Relaxed structures: AlAs0.625Sb0.375/GaAs0.625Sb0.375 on InP(001)

Each layer is strained to the substrate's lattice, and an alloy is one quasirandom cell.

A superlattice of the two layers (Al24As34Ga24Sb14), relaxed in r2SCAN:
96
Lattice="8.3226 0 0 0 8.3226 0 0 0 34.7406" pbc="T T T"
Al 0 0.025 0.703
Al 4.161 0.089 0.802
Al 0 4.131 0.752
Al 4.161 4.069 0.853
As 2.047 0.03 2.127
As 6.275 0.03 2.127
As 2.047 4.128 2.191
As 6.276 4.128 2.191
Al 1.993 6.268 3.496
Al 6.33 6.268 3.496
Al 2.052 2.049 3.588
Al 6.271 2.049 3.588
As 0 2.04 4.994
As 4.161 2.019 4.954
As 0 6.291 4.964
Sb 4.161 6.276 5.013
Al 0 4.168 6.277
Al 4.161 4.017 6.386
Al 0 0.008 6.455
Al 4.161 0.119 6.561
As 2.045 0.049 7.916
As 6.278 0.049 7.916
Sb 2.043 4.129 7.932
Sb 6.279 4.129 7.932
Al 2.079 6.363 9.361
Al 6.244 6.363 9.361
Al 1.961 1.975 9.483
Al 6.362 1.975 9.483
As 0 2.03 10.99
Sb 4.161 2.039 10.978
Sb 0 6.274 10.98
Sb 4.161 6.284 10.98
Al 0 4.043 12.445
Al 0 0.102 12.528
Al 4.161 0.004 12.641
Al 4.161 4.156 12.552
As 2.044 4.125 13.894
As 6.279 4.125 13.894
As 2.043 0.032 13.962
As 6.279 0.032 13.962
Al 1.952 6.223 15.26
Al 6.371 6.223 15.26
Al 2.083 2.096 15.363
Al 6.24 2.096 15.363
As 0 2.097 16.724
Sb 4.161 6.224 16.718
As 4.161 2.097 16.758
As 0 6.223 16.765
Ga 0 0.031 18.115
Ga 4.161 0.077 18.197
Ga 0 4.125 18.165
Ga 4.161 4.084 18.245
As 2.053 0.028 19.537
As 6.27 0.028 19.537
As 2.054 4.13 19.597
As 6.269 4.13 19.597
Ga 2.003 6.267 20.908
Ga 6.32 6.267 20.908
Ga 2.054 2.051 20.996
Ga 6.268 2.051 20.996
As 0 2.048 22.4
As 4.161 2.031 22.371
As 0 6.281 22.361
Sb 4.161 6.268 22.416
Ga 0 4.17 23.689
Ga 4.161 4.03 23.794
Ga 0 0.004 23.852
Ga 4.161 0.108 23.951
As 2.049 0.043 25.313
As 6.274 0.043 25.313
Sb 2.047 4.133 25.314
Sb 6.276 4.134 25.314
Ga 2.08 6.351 26.743
Ga 6.242 6.351 26.743
Ga 1.97 1.985 26.855
Ga 6.352 1.985 26.855
As 0 2.031 28.344
Sb 4.161 2.037 28.341
Sb 0 6.275 28.33
Sb 4.161 6.286 28.337
Ga 0 4.051 29.786
Ga 0 0.095 29.868
Ga 4.161 4.158 29.883
Ga 4.161 0.002 29.975
As 2.048 4.129 31.231
As 6.275 4.129 31.231
As 2.046 0.028 31.295
As 6.276 0.028 31.295
Ga 1.967 6.225 32.605
Ga 6.356 6.225 32.605
Ga 2.081 2.094 32.696
Ga 6.241 2.094 32.696
As 0 2.095 34.076
As 4.161 2.096 34.104
As 0 6.224 34.105
Sb 4.161 6.223 34.063
